Relaxed structures from a DFT study of the reaction GeH4(g) → GeH3* + H* (dissociative adsorption) at two neighbouring atoms of a step's edge (bare Si and bare Si) on otherwise H-covered 4H-SiC(000-1) with bilayer steps

They can include metastable forms and reference structures, such as a clean host or a free molecule. Learned potentials proposed many of the starting structures, and made any amorphous part.

A slab (C80GeH74Si80), relaxed in r2SCAN+rVV10 with the first 96 atoms held:
235
Lattice="12.2996 0 0 0 21.3035 0 0 0 25" pbc="T T F"
H 0 0 6
H 3.075 0 6
H 6.15 0 6
H 9.225 0 6
H 1.537 2.663 6
H 4.612 2.663 6
H 7.687 2.663 6
H 10.762 2.663 6
H 0 5.326 6
H 3.075 5.326 6
H 6.15 5.326 6
H 9.225 5.326 6
H 1.537 7.989 6
H 4.612 7.989 6
H 7.687 7.989 6
H 10.762 7.989 6
H 0 10.652 6
H 3.075 10.652 6
H 6.15 10.652 6
H 9.225 10.652 6
H 1.537 13.315 6
H 4.612 13.315 6
H 7.687 13.315 6
H 10.762 13.315 6
H 0 15.978 6
H 3.075 15.978 6
H 6.15 15.978 6
H 9.225 15.978 6
H 1.537 18.641 6
H 4.612 18.641 6
H 7.687 18.641 6
H 10.762 18.641 6
Si 0 0 7.49
Si 3.075 0 7.49
Si 6.15 0 7.49
Si 9.225 0 7.49
Si 1.537 2.663 7.49
Si 4.612 2.663 7.49
Si 7.687 2.663 7.49
Si 10.762 2.663 7.49
Si 0 5.326 7.49
Si 3.075 5.326 7.49
Si 6.15 5.326 7.49
Si 9.225 5.326 7.49
Si 1.537 7.989 7.49
Si 4.612 7.989 7.49
Si 7.687 7.989 7.49
Si 10.762 7.989 7.49
Si 0 10.652 7.49
Si 3.075 10.652 7.49
Si 6.15 10.652 7.49
Si 9.225 10.652 7.49
Si 1.537 13.315 7.49
Si 4.612 13.315 7.49
Si 7.687 13.315 7.49
Si 10.762 13.315 7.49
Si 0 15.978 7.49
Si 3.075 15.978 7.49
Si 6.15 15.978 7.49
Si 9.225 15.978 7.49
Si 1.537 18.641 7.49
Si 4.612 18.641 7.49
Si 7.687 18.641 7.49
Si 10.762 18.641 7.49
C 0 1.775 8.117
C 3.075 1.775 8.117
C 6.15 1.775 8.117
C 9.225 1.775 8.117
C 1.537 4.438 8.117
C 4.612 4.438 8.117
C 7.687 4.438 8.117
C 10.762 4.438 8.117
C 0 7.101 8.117
C 3.075 7.101 8.117
C 6.15 7.101 8.117
C 9.225 7.101 8.117
C 1.537 9.764 8.117
C 4.612 9.764 8.117
C 7.687 9.764 8.117
C 10.762 9.764 8.117
C 0 12.427 8.117
C 3.075 12.427 8.117
C 6.15 12.427 8.117
C 9.225 12.427 8.117
C 1.537 15.09 8.117
C 4.612 15.09 8.117
C 7.687 15.09 8.117
C 10.762 15.09 8.117
C 0 17.753 8.117
C 3.075 17.753 8.117
C 6.15 17.753 8.117
C 9.225 17.753 8.117
C 1.537 20.416 8.117
C 4.612 20.416 8.117
C 7.687 20.416 8.117
C 10.762 20.416 8.117
Si 0 1.779 10.002
Si 3.075 1.78 10.003
Si 6.15 1.779 10.003
Si 9.225 1.779 10.002
Si 1.537 4.439 9.997
Si 4.614 4.439 9.997
Si 7.687 4.441 9.999
Si 10.762 4.441 9.999
Si 3.075 7.097 10
Si 6.152 7.104 9.997
Si 9.225 7.104 10
Si 12.297 7.104 9.997
Si 1.537 9.757 10.006
Si 4.612 9.757 10.006
Si 7.688 9.763 9.999
Si 10.761 9.763 9.999
Si 0 12.422 9.998
Si 3.075 12.422 9.998
Si 6.15 12.422 9.998
Si 9.224 12.424 9.999
Si 1.538 15.089 10.008
Si 4.612 15.089 10.008
Si 7.687 15.09 10.008
Si 10.762 15.09 10.008
Si 0 17.747 10.014
Si 3.075 17.747 10.014
Si 6.15 17.747 10.014
Si 9.225 17.747 10.014
Si 1.538 20.423 9.986
Si 4.612 20.423 9.986
Si 7.687 20.423 9.986
Si 10.762 20.422 9.986
C 1.537 0.889 10.591
C 4.612 0.889 10.591
C 7.687 0.889 10.591
C 10.762 0.889 10.591
C 0 3.554 10.591
C 3.075 3.556 10.592
C 6.15 3.554 10.591
C 9.225 3.555 10.591
C 1.534 6.214 10.575
C 4.617 6.215 10.573
C 7.688 6.217 10.583
C 10.762 6.216 10.583
C 6.152 8.875 10.63
C 9.225 8.875 10.631
C 12.297 8.875 10.63
C 1.538 11.532 10.63
C 4.611 11.532 10.63
C 7.688 11.535 10.63
C 10.762 11.535 10.63
C 0 14.195 10.628
C 3.075 14.195 10.628
C 6.149 14.195 10.628
C 9.225 14.196 10.628
C 0 19.537 10.567
C 3.075 19.537 10.567
C 6.15 19.537 10.567
C 9.225 19.537 10.567
C 3.075 8.859 10.654
C 1.537 16.867 10.663
C 4.612 16.867 10.663
C 7.687 16.867 10.663
C 10.762 16.867 10.663
H 1.537 0.884 11.692
H 4.612 0.884 11.692
H 7.687 0.883 11.692
H 10.762 0.883 11.692
H 0.002 3.559 11.693
H 3.075 3.562 11.693
H 6.148 3.56 11.693
H 9.225 3.559 11.693
H 1.513 6.191 11.673
H 4.637 6.191 11.67
H 7.686 6.202 11.682
H 10.763 6.201 11.682
H 0 19.584 11.661
H 3.075 19.584 11.661
H 6.15 19.584 11.661
H 9.225 19.584 11.661
Si 3.075 8.861 12.547
Si 6.156 8.876 12.51
Si 9.224 8.873 12.513
Si 12.29 8.875 12.509
Si 1.537 11.521 12.519
Si 4.613 11.522 12.519
Si 7.688 11.522 12.52
Si 10.761 11.523 12.52
Si 0 14.177 12.516
Si 3.075 14.176 12.517
Si 6.15 14.177 12.516
Si 9.225 14.178 12.516
Si 1.538 16.845 12.564
Si 4.612 16.845 12.564
Si 7.687 16.846 12.564
Si 10.762 16.846 12.564
H 6.163 7.476 13.032
H 9.224 7.473 13.04
H 12.276 7.475 13.03
C 1.528 9.743 13.126
C 4.62 9.745 13.125
C 7.689 9.744 13.12
C 10.758 9.745 13.12
C -0.001 12.402 13.116
C 3.075 12.4 13.117
C 6.15 12.403 13.116
C 9.224 12.404 13.117
C 1.537 15.052 13.115
C 4.612 15.052 13.115
C 7.687 15.054 13.114
C 10.762 15.054 13.114
C 0 17.603 13.313
C 3.075 17.603 13.313
C 6.149 17.603 13.313
C 9.225 17.604 13.313
H 0.001 18.694 13.302
H 3.075 18.693 13.302
H 6.148 18.694 13.302
H 9.225 18.694 13.303
H 4.257 5.901 13.788
H 1.82 5.983 13.868
Ge 3.072 6.862 13.9
H 7.687 9.743 14.22
H 10.761 9.743 14.219
H 1.512 9.753 14.225
H 4.636 9.753 14.224
H 0 12.409 14.217
H 3.075 12.407 14.217
H 6.149 12.409 14.217
H 9.225 12.411 14.217
H 1.537 15.04 14.216
H 4.612 15.041 14.215
H 7.687 15.042 14.215
H 10.762 15.041 14.215
H 0 17.301 14.369
H 3.075 17.301 14.369
H 6.15 17.302 14.369
H 9.225 17.302 14.369
H 3.139 7.437 15.327
